Relaxed surfaces of NaCd4As3 (R-3m)

Miller indices refer to the conventional cell with roughly a = 4.5 Å, c = 33.7 Å. A slab's termination, or an adsorbate's site, needn't be the most stable one. Unless it was free, the lattice is the bulk crystal's, which may come from another functional.

A (10-14) slab with H added as an adsorbate (18 As, 24 Cd, 1 H and 6 Na atoms), relaxed in r2SCAN with the first 32 atoms held:
49
Lattice="8.9471 0 0 0 12.4561 0 0 0 24.571" pbc="T T F"
Cd 0 5.683 6.612
Cd 4.474 5.683 6.612
As 2.237 7.025 6.872
As 6.71 7.025 6.872
Na 0 9.336 7.258
Na 4.474 9.336 7.258
Cd 2.237 1.51 7.366
Cd 6.71 1.51 7.366
As 0 3.092 7.475
As 4.474 3.092 7.475
As 2.237 11.433 7.803
As 6.71 11.433 7.803
Cd 2.237 4.693 8.377
Cd 6.71 4.693 8.377
Cd 0 12.051 9.075
Cd 4.474 12.051 9.075
Cd 2.237 7.734 9.473
Cd 6.71 7.734 9.473
Cd 0 2.986 10.289
Cd 4.474 2.986 10.289
As 0 8.62 10.526
As 4.474 8.62 10.526
As 2.237 4.621 11.036
As 6.71 4.621 11.036
Na 2.237 10.849 11.036
Na 6.71 10.849 11.036
As 0 0.623 11.545
As 4.474 0.623 11.545
Cd 0 6.257 11.782
Cd 4.474 6.257 11.782
Cd 2.237 1.509 12.598
Cd 6.71 1.509 12.598
Cd 4.708 9.48 13.02
Cd 8.722 9.481 13.019
Cd 2.238 4.459 13.705
Cd 6.715 4.484 13.694
As 2.241 9.964 13.983
As 6.715 10.166 14.524
As 4.528 6.046 14.609
As 8.9 6.043 14.612
Cd 2.239 7.405 14.623
Na 4.567 12.42 14.674
Na 8.861 12.423 14.672
Cd 6.715 7.587 14.935
As 2.242 2.075 15.237
As 6.715 2.127 15.229
H 2.236 10.475 15.416
Cd 0.017 3.456 15.466
Cd 4.466 3.459 15.461

A (10-14) slab with H added as an adsorbate (18 As, 24 Cd, 1 H and 6 Na atoms), relaxed in r2SCAN with the first 32 atoms held:
49
Lattice="8.9471 0 0 0 12.4561 0 0 0 24.571" pbc="T T F"
Cd 0 5.683 6.612
Cd 4.474 5.683 6.612
As 2.237 7.025 6.872
As 6.71 7.025 6.872
Na 0 9.336 7.258
Na 4.474 9.336 7.258
Cd 2.237 1.51 7.366
Cd 6.71 1.51 7.366
As 0 3.092 7.475
As 4.474 3.092 7.475
As 2.237 11.433 7.803
As 6.71 11.433 7.803
Cd 2.237 4.693 8.377
Cd 6.71 4.693 8.377
Cd 0 12.051 9.075
Cd 4.474 12.051 9.075
Cd 2.237 7.734 9.473
Cd 6.71 7.734 9.473
Cd 0 2.986 10.289
Cd 4.474 2.986 10.289
As 0 8.62 10.526
As 4.474 8.62 10.526
As 2.237 4.621 11.036
As 6.71 4.621 11.036
Na 2.237 10.849 11.036
Na 6.71 10.849 11.036
As 0 0.623 11.545
As 4.474 0.623 11.545
Cd 0 6.257 11.782
Cd 4.474 6.257 11.782
Cd 2.237 1.509 12.598
Cd 6.71 1.509 12.598
Cd 0 9.537 13.036
Cd 4.474 9.692 12.976
Cd 1.91 4.478 13.769
Cd 7.037 4.478 13.769
As 2.24 10.27 14.276
As 6.707 10.27 14.276
As 4.474 6.081 14.512
As 0 6.269 14.521
Cd 2.347 7.722 14.668
Cd 6.6 7.722 14.668
Na 0 12.401 14.81
Na 4.474 12.435 14.898
As 2.157 2.227 15.156
As 6.79 2.227 15.156
Cd 4.474 3.475 15.286
Cd 0 3.533 16.298
H 0 4.224 17.856

A (10-14) slab (18 As, 24 Cd and 6 Na atoms), relaxed in r2SCAN with the first 32 atoms held:
48
Lattice="8.9471 0 0 0 12.4561 0 0 0 24.571" pbc="T T F"
Cd 0 5.683 6.612
Cd 4.474 5.683 6.612
As 2.237 7.025 6.872
As 6.71 7.025 6.872
Na 0 9.336 7.258
Na 4.474 9.336 7.258
Cd 2.237 1.51 7.366
Cd 6.71 1.51 7.366
As 0 3.092 7.475
As 4.474 3.092 7.475
As 2.237 11.433 7.803
As 6.71 11.433 7.803
Cd 2.237 4.693 8.377
Cd 6.71 4.693 8.377
Cd 0 12.051 9.075
Cd 4.474 12.051 9.075
Cd 2.237 7.734 9.473
Cd 6.71 7.734 9.473
Cd 0 2.986 10.289
Cd 4.474 2.986 10.289
As 0 8.62 10.526
As 4.474 8.62 10.526
As 2.237 4.621 11.036
As 6.71 4.621 11.036
Na 2.237 10.849 11.036
Na 6.71 10.849 11.036
As 0 0.623 11.545
As 4.474 0.623 11.545
Cd 0 6.257 11.782
Cd 4.474 6.257 11.782
Cd 2.237 1.509 12.598
Cd 6.71 1.509 12.598
Cd 0.001 9.645 13
Cd 4.473 9.646 13
Cd 2.236 4.559 13.691
Cd 6.71 4.552 13.691
As 2.237 10.264 14.276
As 6.71 10.266 14.267
As 4.478 6.157 14.593
As 8.943 6.157 14.593
Cd 2.237 7.727 14.711
Cd 6.71 7.734 14.712
Na 0.006 12.37 14.801
Na 4.467 12.37 14.802
As 2.237 2.233 15.199
As 6.71 2.217 15.2
Cd 4.479 3.57 15.455
Cd 8.942 3.569 15.456
